Relaxed structures: Fm-3m CaO(100) on R-3m Th3N4(01-15)

7 cells of CaO(100) on 2 of Th3N4(01-15), with [01-3] along [2-1-10]; the film is strained by +3.4% and −0.5% in the plane and −0.4% along its normal. The learned potential PET-MAD placed the film on the substrate, for up to three pairs of terminations. DFT then relaxed up to 6 Å on each side of the interface, with the rest of the substrate held and the rest of the film rigid, and the same atoms of each slab alone.

The interface (56 Ca, 56 N, 56 O and 42 Th atoms), relaxed in r2SCAN+rVV10:
210
Lattice="-7.744 0 0 -1.936 -10.6789 0 0 0 51.2" pbc="T T F"
N -7.758 -4.761 6.824
N -3.886 -4.761 6.824
Th -5.824 -3.682 7.375
Th -1.952 -3.682 7.375
Th -7.748 -10.417 7.916
Th -3.876 -10.417 7.916
N -7.744 -1.09 7.854
N -3.872 -1.09 7.854
Th -7.761 -6.687 8.047
Th -3.889 -6.687 8.047
N -5.796 -8.651 8.21
N -1.925 -8.651 8.21
N -5.822 -5.647 8.671
N -1.95 -5.647 8.671
N -5.813 -3.007 9.564
N -1.941 -3.007 9.564
N -7.739 -10.372 10.163
N -3.867 -10.372 10.163
Th -7.752 -1.867 10.161
Th -3.88 -1.867 10.161
Th -5.813 -8.704 10.567
Th -1.941 -8.704 10.567
N -7.748 -7.114 10.797
N -3.876 -7.114 10.797
Th -5.816 -4.991 10.877
Th -1.944 -4.991 10.877
N -7.751 -3.924 11.505
N -3.88 -3.924 11.505
N -7.744 -1.174 12.395
N -3.872 -1.174 12.395
N -5.808 -8.621 13.034
N -1.936 -8.621 13.034
Th -5.808 -0.098 13.046
Th -1.936 -0.098 13.046
Th -7.744 -7.02 13.362
Th -3.872 -7.02 13.362
N -5.808 -5.418 13.69
N -1.936 -5.418 13.69
Th -7.744 -3.262 13.678
Th -3.872 -3.262 13.678
N -5.808 -2.187 14.329
N -1.936 -2.187 14.329
N -7.744 -10.098 15.252
N -3.872 -10.098 15.252
Th -5.808 -9.022 15.903
Th -1.936 -9.022 15.903
N -7.744 -6.866 15.891
N -3.872 -6.866 15.891
Th -5.808 -5.265 16.219
Th -1.936 -5.265 16.219
N -7.744 -3.664 16.548
N -3.872 -3.664 16.548
Th -5.808 -1.508 16.535
Th -1.936 -1.508 16.535
N -7.744 -0.432 17.186
N -3.872 -0.432 17.186
N -5.808 -8.343 18.11
N -1.936 -8.343 18.11
N -5.808 -5.111 18.748
N -1.936 -5.111 18.748
Th -7.744 -7.267 18.761
Th -3.872 -7.267 18.761
Th -7.744 -3.51 19.077
Th -3.872 -3.51 19.077
Th -5.808 -10.431 19.392
Th -1.936 -10.431 19.392
N -5.808 -1.909 19.405
N -1.936 -1.909 19.405
N -7.744 -9.356 20.044
N -3.872 -9.356 20.044
N -7.719 -6.541 20.946
N -3.897 -6.534 20.939
Th -5.819 -5.47 21.632
Th -1.942 -5.5 21.587
N -7.782 -3.344 21.592
N -3.951 -3.335 21.646
Th -5.821 -1.773 21.911
Th -1.916 -1.8 21.931
Th -7.73 -8.619 22.295
Th -3.856 -8.639 22.267
N -7.74 -0.211 22.316
N -3.768 -0.088 22.311
N -1.93 -7.497 22.842
N -5.783 -7.487 22.948
N -2.099 -4.754 23.773
N -6.017 -4.74 23.884
N -5.624 -1.688 24.332
Th -4.028 -3.664 24.501
N -1.967 -1.773 24.462
Th -5.681 -10.644 24.612
Th -8.026 -3.846 24.597
N -7.716 -9.355 24.676
Th -7.588 -0.147 24.693
N -3.631 -9.213 24.76
Th -2.225 -6.971 25.083
Th -5.974 -6.746 25.107
N -7.995 -5.886 25.627
N -4.016 -5.655 25.645
O -7.261 -1.038 27.704
O -4.197 -2.677 27.819
Ca -1.872 -1.868 27.78
O -4.572 -10.324 27.945
Ca -2.066 -9.461 27.938
O -2.648 -7.256 27.868
Ca -3.535 -5.003 27.859
O -1.047 -4.016 27.927
Ca -6.497 -3.415 27.907
Ca -4.925 -0.33 27.923
O -7.418 -8.724 28.036
Ca -5.11 -8.064 28.024
Ca -8.099 -6.384 27.955
O -5.835 -5.784 28.021
O -2.103 -9.519 30.24
Ca -1.138 -4.141 30.234
O -6.5 -3.376 30.223
Ca -4.157 -2.654 30.232
O -1.822 -1.868 30.241
Ca -7.239 -1.123 30.241
O -4.907 -0.384 30.247
Ca -4.458 -10.307 30.266
Ca -7.487 -8.733 30.288
O -5.094 -7.997 30.289
Ca -2.751 -7.199 30.273
O -8.184 -6.434 30.316
Ca -5.819 -5.694 30.291
O -3.474 -4.939 30.262
O -4.446 -10.269 32.635
Ca -2.095 -9.506 32.635
O -7.488 -8.743 32.635
Ca -5.137 -7.98 32.635
O -2.786 -7.218 32.635
Ca -8.179 -6.455 32.635
O -5.829 -5.692 32.635
Ca -3.478 -4.929 32.635
O -1.127 -4.166 32.635
Ca -6.52 -3.404 32.635
O -4.169 -2.641 32.635
Ca -1.818 -1.878 32.635
O -7.211 -1.115 32.635
Ca -4.86 -0.352 32.635
Ca -4.446 -10.269 35.021
O -2.095 -9.506 35.021
Ca -7.488 -8.743 35.021
O -5.137 -7.98 35.021
Ca -2.786 -7.218 35.021
O -8.179 -6.455 35.021
Ca -5.829 -5.692 35.021
O -3.478 -4.929 35.021
Ca -1.127 -4.166 35.021
O -6.52 -3.404 35.021
Ca -4.169 -2.641 35.021
O -1.818 -1.878 35.021
Ca -7.211 -1.115 35.021
O -4.86 -0.352 35.021
O -4.446 -10.269 37.407
Ca -2.095 -9.506 37.407
O -7.488 -8.743 37.407
Ca -5.137 -7.98 37.407
O -2.786 -7.218 37.407
Ca -8.179 -6.455 37.407
O -5.829 -5.692 37.407
Ca -3.478 -4.929 37.407
O -1.127 -4.166 37.407
Ca -6.52 -3.404 37.407
O -4.169 -2.641 37.407
Ca -1.818 -1.878 37.407
O -7.211 -1.115 37.407
Ca -4.86 -0.352 37.407
Ca -4.446 -10.269 39.794
O -2.095 -9.506 39.794
Ca -7.488 -8.743 39.794
O -5.137 -7.98 39.794
Ca -2.786 -7.218 39.794
O -8.179 -6.455 39.794
Ca -5.829 -5.692 39.794
O -3.478 -4.929 39.794
Ca -1.127 -4.166 39.794
O -6.52 -3.404 39.794
Ca -4.169 -2.641 39.794
O -1.818 -1.878 39.794
Ca -7.211 -1.115 39.794
O -4.86 -0.352 39.794
O -4.449 -10.269 42.163
Ca -2.092 -9.504 42.171
O -7.491 -8.743 42.163
Ca -5.134 -7.979 42.171
O -2.789 -7.218 42.163
Ca -8.177 -6.453 42.171
O -5.832 -5.692 42.163
Ca -3.475 -4.928 42.171
O -1.13 -4.166 42.163
Ca -6.517 -3.402 42.171
O -4.172 -2.641 42.163
Ca -1.815 -1.876 42.171
O -7.215 -1.115 42.163
Ca -4.858 -0.351 42.171
Ca -4.446 -10.268 44.517
O -2.096 -9.507 44.489
Ca -7.488 -8.743 44.517
O -5.138 -7.982 44.489
Ca -2.786 -7.217 44.517
O -8.18 -6.456 44.489
Ca -5.829 -5.692 44.517
O -3.479 -4.931 44.489
Ca -1.127 -4.166 44.517
O -6.521 -3.405 44.489
Ca -4.169 -2.641 44.517
O -1.819 -1.879 44.489
Ca -7.212 -1.115 44.517
O -4.862 -0.354 44.489

The strained slab of Fm-3m CaO(100) alone (56 Ca and 56 O atoms), relaxed in r2SCAN+rVV10:
112
Lattice="-7.744 0 0 -1.936 -10.6789 0 0 0 30.24" pbc="T T F"
O -4.448 -10.197 6.846
Ca -2.097 -9.433 6.828
O -7.49 -8.671 6.846
Ca -5.139 -7.908 6.828
O -2.789 -7.146 6.846
Ca -8.181 -6.382 6.828
O -5.831 -5.62 6.846
Ca -3.48 -4.857 6.828
O -1.129 -4.095 6.846
Ca -6.522 -3.331 6.828
O -4.171 -2.569 6.846
Ca -1.82 -1.806 6.828
O -7.214 -1.043 6.846
Ca -4.863 -0.28 6.828
Ca -4.448 -10.196 9.169
O -2.097 -9.434 9.159
Ca -7.49 -8.671 9.169
O -5.139 -7.908 9.159
Ca -2.788 -7.145 9.169
O -8.182 -6.383 9.159
Ca -5.831 -5.619 9.169
O -3.48 -4.857 9.159
Ca -1.129 -4.094 9.169
O -6.522 -3.331 9.159
Ca -4.171 -2.568 9.169
O -1.821 -1.806 9.159
Ca -7.213 -1.043 9.169
O -4.863 -0.28 9.159
O -4.448 -10.196 11.541
Ca -2.097 -9.433 11.541
O -7.49 -8.671 11.541
Ca -5.139 -7.908 11.541
O -2.788 -7.145 11.541
Ca -8.181 -6.382 11.541
O -5.83 -5.619 11.541
Ca -3.48 -4.857 11.541
O -1.129 -4.094 11.541
Ca -6.522 -3.331 11.541
O -4.171 -2.568 11.541
Ca -1.82 -1.806 11.541
O -7.213 -1.043 11.541
Ca -4.862 -0.28 11.541
Ca -4.448 -10.196 13.928
O -2.097 -9.433 13.928
Ca -7.49 -8.671 13.928
O -5.139 -7.908 13.928
Ca -2.788 -7.145 13.928
O -8.181 -6.382 13.928
Ca -5.83 -5.619 13.928
O -3.48 -4.857 13.928
Ca -1.129 -4.094 13.928
O -6.522 -3.331 13.928
Ca -4.171 -2.568 13.928
O -1.82 -1.806 13.928
Ca -7.213 -1.043 13.928
O -4.862 -0.28 13.928
O -4.448 -10.196 16.314
Ca -2.097 -9.433 16.314
O -7.49 -8.671 16.314
Ca -5.139 -7.908 16.314
O -2.788 -7.145 16.314
Ca -8.181 -6.382 16.314
O -5.83 -5.619 16.314
Ca -3.48 -4.857 16.314
O -1.129 -4.094 16.314
Ca -6.522 -3.331 16.314
O -4.171 -2.568 16.314
Ca -1.82 -1.806 16.314
O -7.213 -1.043 16.314
Ca -4.862 -0.28 16.314
Ca -4.448 -10.196 18.7
O -2.097 -9.433 18.7
Ca -7.49 -8.671 18.7
O -5.139 -7.908 18.7
Ca -2.788 -7.145 18.7
O -8.181 -6.382 18.7
Ca -5.83 -5.619 18.7
O -3.48 -4.857 18.7
Ca -1.129 -4.094 18.7
O -6.522 -3.331 18.7
Ca -4.171 -2.568 18.7
O -1.82 -1.806 18.7
Ca -7.213 -1.043 18.7
O -4.862 -0.28 18.7
O -4.451 -10.196 21.069
Ca -2.094 -9.432 21.077
O -7.493 -8.671 21.069
Ca -5.136 -7.906 21.077
O -2.791 -7.145 21.069
Ca -8.178 -6.381 21.077
O -5.834 -5.62 21.069
Ca -3.477 -4.855 21.077
O -1.132 -4.094 21.069
Ca -6.519 -3.33 21.077
O -4.174 -2.568 21.069
Ca -1.817 -1.804 21.077
O -7.216 -1.043 21.069
Ca -4.86 -0.279 21.077
Ca -4.448 -10.196 23.423
O -2.098 -9.435 23.396
Ca -7.49 -8.67 23.423
O -5.14 -7.909 23.396
Ca -2.788 -7.145 23.423
O -8.182 -6.384 23.396
Ca -5.831 -5.619 23.423
O -3.481 -4.858 23.396
Ca -1.129 -4.094 23.423
O -6.523 -3.333 23.396
Ca -4.171 -2.568 23.423
O -1.821 -1.807 23.396
Ca -7.213 -1.043 23.423
O -4.863 -0.282 23.396
